Relaxed structures: amorphous Si82B12Al6 oxynitride with 25% N

A learned potential made each cell by melting and quenching, and DFT then relaxed it at 0 K.

A cell of the glass, with its volume free (Al2B4N16O47Si31), relaxed in r2SCAN+rVV10:
100
Lattice="10.7677 0 0 0 10.7677 0 0 0 10.7677" pbc="T T T"
Si 3.514 4.377 0.025
O 10.586 4.684 0.167
O 1.187 7.575 0.177
N 6.831 9.336 0.223
Si 3.348 10.689 0.273
N 0.031 2.031 0.528
O 6.702 2.488 0.46
O 0.747 10.143 0.463
Si 5.172 2.12 0.769
Si 1.655 8.794 1.055
O 3.245 9.26 1.091
N 2.525 1.05 1.253
Si 10.485 3.546 1.308
Si 0.843 0.807 1.352
N 5.536 7.163 1.395
O 3.225 4.593 1.615
Si 6.415 8.607 1.704
O 9.049 3.547 2.022
B 3.279 1.721 2.305
N 4.631 2.042 2.286
O 7.216 4.988 2.28
O 0.846 3.83 2.452
O 7.639 7.613 2.531
O 1.239 8.814 2.611
O 9.287 9.549 2.555
O 0.058 0.616 2.741
Si 6.335 6.268 2.746
Si 2.126 4.764 2.783
O 1.7 6.317 2.802
B 8.203 4.212 2.857
O 6.033 9.534 2.95
B 9.716 10.717 3.177
Si 8.915 8.227 3.43
O 2.562 1.9 3.504
O 10.15 7.199 3.549
Si 0.978 7.528 3.537
O 4.393 0.208 4.162
O 8.37 4.121 4.208
O 2.704 4.567 4.289
N 5.829 6.321 4.278
N 9.073 0.388 4.362
Si 5.332 9.74 4.417
Si 3.747 1.59 4.564
O 4.21 8.584 4.718
O 8.518 8.621 4.939
O 1.622 7.896 4.983
O 4.656 2.821 5.131
Si 8.132 10.166 5.426
O 0.771 0.147 5.554
Si 10.077 0.905 5.684
O 10.043 2.536 5.721
Si 8.825 3.638 5.676
Si 3.043 8.13 5.723
N 6.456 10.033 5.672
Si 2.553 5.085 5.801
Si 5.457 6.334 5.856
O 3.549 6.478 6.007
O 1.033 5.439 6.12
N 3.102 1.303 6.197
O 7.525 3.038 6.44
O 9.332 4.937 6.516
Si 3.96 2.691 6.631
Si 1.987 0.139 6.676
N 8.981 0.108 6.786
O 5.801 5.032 6.761
O 5.685 7.578 6.846
O 3.088 4.038 6.887
N 2.861 9.248 7.034
Si 10.731 5.106 7.321
Al 6.292 9.111 7.26
Si 6.393 3.682 7.41
O 5.166 2.634 7.68
O 1.154 0.643 7.955
O 0.316 3.742 8.228
Si 8.606 0.05 8.453
O 5.151 9.895 8.519
N 7.639 9.332 8.559
N 0.185 6.112 8.658
O 0.333 8.983 8.714
Si 3.57 9.209 8.653
O 6.997 3.829 8.902
N 7.226 0.961 9.135
Si 0.772 10.425 9.225
N 9.942 0.458 9.487
Si 0.643 4.721 9.536
O 6.576 7.062 9.644
O 4.059 7.899 9.556
N 2.636 10.29 9.558
Al 10.728 7.582 9.655
Si 6.266 10.446 9.748
Si 7.436 2.542 9.782
O 9.014 2.7 9.944
O 2.184 4.477 9.928
Si 7.699 8.226 9.881
B 9.912 1.696 10.208
O 4.575 5.464 10.286
O 9.121 7.737 10.345
Si 5.142 6.942 10.429
O 4.219 2.951 10.51
O 4.962 0.464 10.758

A cell of the glass, with its volume free (Al2B5N15O46Si29), relaxed in r2SCAN+rVV10:
97
Lattice="10.9075 0 0 0 10.9075 0 0 0 10.9075" pbc="T T T"
O 2.753 6.406 0.012
N 5.84 6.434 -0.001
Si 9.259 10.107 0.105
O 4.597 1.095 0.215
Si 0.617 2.912 0.4
O 9.779 0.637 0.614
O 1.696 4.073 0.602
Si 3.033 4.928 0.627
O 10.018 3.606 0.675
Al 9.452 5.522 0.827
B 5.083 7.324 0.758
O 7.885 9.775 1.07
O 10.898 6.393 1.165
O 8.12 7.158 1.244
Si 0.496 7.917 1.247
N 10.107 8.969 1.183
N 4.362 8.155 1.426
Si 4.716 1.296 1.836
N 0.653 1.899 1.809
B 9.036 3.456 1.813
Si 8.639 8.59 1.922
O 8.508 4.647 2.046
Si 10.053 1.088 2.158
O 3.598 4.824 2.152
O 6.086 2.067 2.298
O 4.813 10.714 2.405
N 8.807 2.222 2.5
O 1.544 8.002 2.496
N 3.371 2.112 2.568
O 1.914 10.621 2.584
Si 4.698 9.142 2.705
Si 1.874 1.315 2.836
O 6.173 8.67 3.183
Si 7.342 1.747 3.293
Si 3.441 3.703 3.36
O 10.108 0.104 3.451
Si 1.879 9.242 3.455
O 7.365 0.167 3.61
N 8.737 8.764 3.642
Si 7.245 9.525 4.026
N 3.518 9.236 4.1
O 4.835 3.673 4.226
O 1.328 1.454 4.428
N 2.246 3.974 4.505
O 0.687 9.231 4.546
Si 10.022 9.675 4.466
N 7.174 2.445 4.881
B 3.743 10.271 5.011
Si 1.46 2.812 5.29
Si 5.886 3.426 5.362
O 6.584 9.503 5.481
N 3.88 0.411 5.772
O 9.396 3.651 5.792
O 6.401 4.838 5.935
O 9.544 9.625 6.002
Si 8.376 2.407 6.137
O 8.974 1.043 6.65
O 0.318 5.572 6.597
N 0.707 2.902 6.831
Si 6.261 8.758 6.843
O 5.232 2.623 6.886
Si 10.432 4.181 6.922
O 2.631 6.905 6.876
O 6.569 7.192 6.871
O 4.662 8.763 7.107
Si 4.109 1.249 7.178
Si 6.88 5.672 7.239
O 7.669 2.983 7.486
Al 8.936 10.396 7.469
O 8.444 5.72 7.615
Si 1.536 5.931 7.61
Si 3.692 7.708 7.829
O 7.222 9.676 7.792
O 2.89 2.03 7.875
Si 6.296 3.13 8.245
Si 1.651 2.972 8.293
O 2.149 4.54 8.265
O 4.722 0.422 8.405
O 10.001 4.321 8.518
N 6.139 4.769 8.559
O 4.409 6.51 8.62
B 9.019 5.281 8.812
O 1.023 6.74 8.926
O 2.951 8.485 9.028
B 7.471 9.587 9.309
N 8.929 10.082 9.351
O 6.175 2.184 9.498
O 0.95 2.493 9.715
Si 5.077 5.49 9.671
O 7.301 8.194 9.655
Si 5.494 0.72 9.817
Si 2.03 7.514 9.951
O 6.49 10.422 9.984
N 8.624 5.755 10.091
O 4.153 4.393 10.443
Si 7.498 6.938 10.601
O 1.288 8.532 10.886

A cell of the glass, with its volume free (Al3B4N15O46Si29), relaxed in r2SCAN+rVV10:
97
Lattice="11.1118 0 0 0 11.1118 0 0 0 11.1118" pbc="T T T"
Si 1.675 9.765 0.025
Si 10.156 5.926 0.226
O 1.895 2.505 0.357
N 0.221 4.714 0.534
O 2.656 8.589 0.61
O 5.472 1.297 0.666
O 6.576 5.648 0.815
N 1.519 11.013 0.959
O 4.969 7.669 1.353
Si 1.824 1.378 1.57
O 9.749 6.64 1.605
O 4.41 10.264 1.616
Si 3.85 8.773 1.754
Si 4.732 0.693 1.972
Si 6.094 6.672 1.963
O 0.505 1.925 2.4
O 7.378 7.539 2.449
N 3.307 1.548 2.504
Si 8.93 7.248 2.83
O 5.899 0.695 3.104
O 10.205 4.072 3.241
O 5.453 5.814 3.187
O 9.69 8.596 3.245
O 3.436 8.551 3.304
Si 0.433 3.167 3.422
O 2.016 3.746 3.424
O 7.481 4.203 3.635
Si 3.292 2.721 3.802
N 5.024 3.137 3.968
Si 5.954 4.581 4.128
O 9.001 6.245 4.088
Si 8.973 4.618 4.187
Si 5.936 1.678 4.376
Si 9.86 9.41 4.607
O 8.678 10.506 4.588
O 0.229 10.038 4.659
Si 3.546 9.201 4.789
O 0.224 2.56 4.907
O 2.768 10.675 4.904
O 7.46 1.72 4.988
O 5.096 9.222 5.274
O 5.011 0.958 5.487
N 2.791 2.294 5.454
Si 8.186 0.446 5.72
O 9.125 4.221 5.71
O 5.907 5.032 5.686
O 2.359 8.539 5.748
Si 1.48 9.962 5.681
O 9.766 8.449 5.945
Si 1.303 2.789 6.074
Si 4.04 1.79 6.479
Si 6.09 9.489 6.542
O 9.533 0.718 6.575
O 7.283 8.374 6.604
O 7.017 10.843 6.603
O 1.329 4.3 6.769
Si 8.771 8.011 7.112
Si 5.586 4.564 7.238
N 0.919 10.527 7.225
N 4.839 3.019 7.338
Al 8.71 4.663 7.296
N 0.556 2.133 7.508
Si 10.83 0.664 7.577
O 8.452 6.434 7.599
O 0.696 8.159 7.837
O 4.032 0.971 7.938
O 5.213 9.324 7.872
Si 0.418 3.769 8.03
N 7.085 4.254 7.99
N 4.66 5.719 8.017
O 10.164 4.522 8.239
B 1.017 9.475 8.211
B 4.99 1.952 8.335
N 9.296 8.285 8.799
O 8.648 2.412 8.895
O 10.168 0.344 9.041
B 3.804 5.84 8.96
Si 7.206 3.122 9.195
N 6.048 1.843 9.279
Si 8.258 6.947 9.293
Si 10.962 8.096 9.266
Al 5.957 8.976 9.346
O 1.195 3.925 9.488
O 6.783 7.513 9.555
N 0.898 9.469 9.689
Si 9.317 1.388 9.95
O 2.953 6.038 9.922
N 0.065 6.858 10.327
Al 1.355 5.589 10.378
O 6.087 10.299 10.355
N 8.627 5.807 10.489
Si 6.4 0.747 10.57
O 7.227 3.794 10.696
O 8.052 0.83 10.811
O 10.412 2.228 10.796
Si 0.546 3.224 10.972
B 7.449 5.082 11.061

A cell of the glass, with its volume free (Al2B4N16O47Si31), relaxed in r2SCAN+rVV10:
100
Lattice="10.7154 0 0 0 10.7154 0 0 0 10.7154" pbc="T T T"
Si 10.291 3.32 0.002
O 8.153 9.177 0.032
Si 8.038 2.614 0.162
O 10.246 7.76 0.212
Si 9.76 9.272 0.168
O 5.795 10.091 0.227
O 0.044 4.841 0.296
O 7.444 1.153 0.446
Si 5.097 7.211 0.384
O 2.857 0.067 0.647
O 3.944 8.3 0.592
N 6.835 3.636 0.935
Si 2.067 1.475 1.043
Al 10.197 6.289 1.111
Si 6.54 0.257 1.41
O 9.165 3.076 1.378
O 10.142 10.246 1.444
Si 3.127 9.383 1.48
O 8.445 5.843 1.623
O 2.965 2.746 1.658
O 6.051 7.334 1.691
O 1.813 8.543 1.868
Si 7.923 4.263 2.238
O 1.367 0.966 2.407
O 7.55 10.134 2.351
O 5.472 0.873 2.485
Si 7.214 6.62 2.545
O 0.037 6.818 2.673
Si 0.056 0.146 2.854
O 3.824 9.695 2.923
Si 2.443 3.436 3.037
O 0.862 3.767 2.964
N 6.659 5.149 3.14
Si 1.049 7.949 3.177
O 8.948 3.996 3.539
O 3.323 4.816 3.457
N 7.911 7.766 3.585
Si 4.866 10.642 3.709
N 10.051 1.477 3.795
Si 7.541 9.453 3.815
Si 10.332 3.203 3.866
N 0.466 9.476 3.861
Al 5.271 4.852 4.224
O 2.017 7.103 4.226
O 2.666 2.543 4.353
O 6.041 9.738 4.365
Si 2.89 5.875 4.757
N 8.746 10.181 4.821
O 7.537 1.922 4.869
O 4.258 0.701 5.002
N 5.295 3.189 5.011
Si 8.95 1.134 5.059
Si 8.543 7.237 5.077
N 4.493 6.26 5.177
Si 10.206 9.324 5.244
Si 3.91 2.264 5.335
O 10.706 3.526 5.424
O 10.066 7.691 5.36
O 8.226 5.758 5.552
Si 6.612 2.701 5.936
O 2.336 4.95 6.021
O 7.746 8.318 6.002
O 9.359 1.729 6.561
Si 4.403 7.032 6.674
O 10.543 9.932 6.692
N 3.502 2.823 6.905
Si 10.204 3.108 6.931
O 7.068 3.924 6.892
O 2.889 7.617 6.938
O 5.377 8.293 6.89
B 2.825 4.142 7.033
O 6.406 1.343 7.109
Si 8.092 5.209 7.082
Si 6.917 8.204 7.329
O 9.489 4.492 7.462
B 6.733 0.249 7.673
O 0.721 2.734 7.923
O 4.752 6.056 7.937
N 7.554 6.695 7.939
B 2.219 7.671 8.14
Si 0.402 9.794 8.196
O 1.075 8.352 8.269
N 6.991 9.773 8.275
O 1.436 0.28 8.386
N 2.886 4.417 8.498
Si 3.846 2.996 8.602
Si 1.411 1.752 9.034
Si 3.668 5.753 9.152
B 6.892 6.518 9.189
O 2.679 7.024 9.256
O 3.042 1.842 9.355
O 5.237 3.263 9.422
O 10.114 9.953 9.441
N 9.087 2.843 9.623
O 6.958 5.268 9.689
N 6.171 7.649 9.795
Si 6.781 9.235 9.973
Si 5.838 4.389 10.491
N 0.887 2.108 10.637
N 4.552 5.599 10.66

A cell of the glass, with its volume free (Al2B5N15O46Si29), relaxed in r2SCAN+rVV10:
97
Lattice="10.5977 0 0 0 10.5977 0 0 0 10.5977" pbc="T T T"
O 1.179 3.116 0.152
O 7.829 6.058 0.208
Si 10.156 2.888 0.324
O 6.229 9.653 0.301
Si 9.426 5.921 0.367
O 2.472 8.954 0.495
Si 6.484 5.384 0.692
B 2.647 7.617 0.719
O 9.629 4.342 0.77
O 8.675 9.536 0.96
Si 5.719 0.409 1.062
O 5.366 6.496 1.056
Si 2.717 10.418 1.083
O 4.56 3.093 1.529
O 4.208 0.115 1.63
N 9.873 1.74 1.583
N 9.905 7.005 1.686
O 6.719 4.454 2.035
O 3.038 7.192 1.951
O 1.452 0.157 2.111
Al 8.586 0.467 2.114
Si 8.908 8.371 2.186
N 6.743 0.74 2.434
Si 4.467 6.637 2.414
Si 0.669 1.554 2.537
O 7.543 7.662 2.649
O 1.706 2.777 2.742
Si 5.366 3.86 2.742
O 1.274 5.426 2.983
O 4.463 5.161 3.113
Si 0.125 6.571 3.188
O 5.08 7.733 3.428
N 9.275 9.707 3.376
O 0.686 7.966 3.678
Si 1.565 4.058 3.769
O 5.672 2.78 3.895
Al 0.679 9.685 3.932
Si 6.599 7.684 3.981
O 0.173 1.054 4.056
Si 6.292 1.272 4.057
O 9.663 5.997 4.33
O 2.429 9.921 4.295
N 0.185 3.675 4.691
O 6.976 9.09 4.686
O 2.863 4.078 4.792
O 6.806 6.362 4.864
Si 8.289 10.008 4.875
N 7.804 1.122 4.963
O 5.255 0.524 5.126
Si 0.318 2.124 5.352
Si 9.688 4.771 5.407
O 8.407 3.764 5.57
N 1.914 2.015 5.727
B 2.905 3.092 5.717
Si 2.333 9.571 5.841
O 0.677 9.736 5.927
Si 8.274 2.262 6.23
O 4.544 6.307 6.17
Si 6.119 5.85 6.295
O 2.607 8.046 6.252
O 8.874 9.599 6.309
N 5.933 4.204 6.411
O 5.08 8.784 6.59
Si 4.937 10.387 6.561
N 9.892 1.865 6.691
O 3.717 2.808 6.842
O 10.139 5.255 6.901
Si 4.009 7.59 6.916
N 3.249 10.577 6.941
Si 2.689 1.539 7.114
B 6.447 3.408 7.246
Si 10.218 9.353 7.219
N 6.944 6.524 7.544
O 10.417 7.78 7.463
N 7.275 2.39 7.707
O 5.737 0.331 7.845
Si 0.102 6.305 8.014
O 1.714 6.082 8.156
Si 10.389 1.344 8.279
B 7.429 7.415 8.34
O 1.617 1.967 8.376
O 3.715 7.35 8.507
N 10.566 10.35 8.477
Si 6.666 1.198 8.843
B 2.599 6.724 8.99
N 8.019 8.259 9.172
O 7.909 0.353 9.441
O 9.781 2.349 9.421
O 10.104 6.103 9.513
O 3.604 3.149 9.669
Si 2.26 2.323 9.902
Si 7.682 9.477 10.14
O 5.875 4.367 10.159
N 5.791 1.606 10.304
O 2.37 6.714 10.341
O 2.525 0.862 10.467
Si 4.978 3.077 10.551

A cell of the glass, with its volume free (Al2B4N16O47Si31), relaxed in r2SCAN+rVV10:
100
Lattice="11.188 0 0 0 11.188 0 0 0 11.188" pbc="T T T"
Si 9.806 7.581 0.042
O 9.369 9.148 0.081
N 6.939 4.996 0.241
Si 10.316 10.483 0.172
Si 1.427 8.841 0.304
O 5.709 2.541 0.477
N 0.31 7.502 0.48
N 6.05 11.018 0.747
O 2.562 3.017 0.754
Si 5.571 5.88 0.868
Si 5.071 1.139 1.011
O 9.103 6.71 1.218
O 4.473 4.931 1.49
O 11.184 4.946 1.539
Si 7.935 5.653 1.506
O 10.384 2.411 1.607
N 10.647 11.079 1.742
Si 0.657 6.432 1.789
O 1.754 9.523 1.768
B 11.135 1.291 1.878
O 2.231 6.351 1.99
N 6.6 6.517 2.198
Al 2.733 2.297 2.337
Si 10.332 3.851 2.348
N 1.284 1.216 2.419
N 4.331 1.356 2.533
N 8.66 4.408 2.52
Si 0.97 10.715 2.573
Al 3.44 5.415 2.779
O 2.537 3.856 3.228
O 0.073 6.935 3.256
O 3.832 10.078 3.744
Si 6.18 6.339 3.824
Si 4.552 0.37 3.905
N 10.953 3.617 3.943
Si 7.837 3.856 3.873
N 4.524 6.025 4.155
N 1.135 10.332 4.249
O 2.341 7.911 4.297
Si 1.371 3.967 4.395
N 6.562 4.641 4.439
O 6.058 0.185 4.568
O 8.552 2.657 4.614
Si 1.045 6.989 4.561
Si 2.607 9.471 4.617
O 1.563 5.476 4.914
O 10.527 1.073 5.032
Si 10.129 2.616 5.084
O 6.939 7.143 5.07
N 3.957 1.013 5.403
O 1.753 2.769 5.406
Si 5.066 4.933 5.364
Si 0.211 11.011 5.524
O 4.122 3.715 5.649
O 0.237 7.472 5.849
Si 3.247 2.397 5.956
Si 5.515 0.438 6.14
O 10.395 9.881 6.129
O 2.882 9.554 6.215
O 10.236 3.268 6.538
O 5.572 5.664 6.725
Si 6.801 6.75 6.694
O 1.186 0.223 6.795
O 6.168 1.82 6.848
Si 10.949 8.577 6.917
N 5.47 10.403 7.191
O 8.088 6.013 7.394
Si 2.058 10.175 7.455
O 3.1 2.341 7.563
O 6.596 8.019 7.64
O 9.806 7.901 7.775
O 0.984 9.038 7.901
Si 10.709 3.694 8.024
O 1.129 3.586 8.133
Si 5.474 9.1 8.134
O 10.371 5.244 8.267
Si 9.326 6.476 8.344
B 2.107 2.72 8.442
Si 6.366 1.87 8.453
O 4.166 8.057 8.504
O 2.936 10.706 8.709
O 7.788 1.182 8.849
O 10.021 2.676 9.056
O 5.092 1.132 9.15
O 6.394 3.332 9.215
Si 3.561 0.814 9.416
N 2.338 2.006 9.647
Si 8.96 1.737 9.838
O 9.2 6.819 9.924
N 5.535 9.352 9.947
Si 4.28 8.136 10.135
O 9.723 0.474 10.448
O 0.565 9.984 10.701
Si 6.8 3.409 10.817
O 2.847 8.508 10.799
B 5.897 10.207 10.933
B 2.691 2.156 10.99
O 8.25 2.677 10.958
O 4.93 6.922 10.995
O 3.619 0.927 11.169
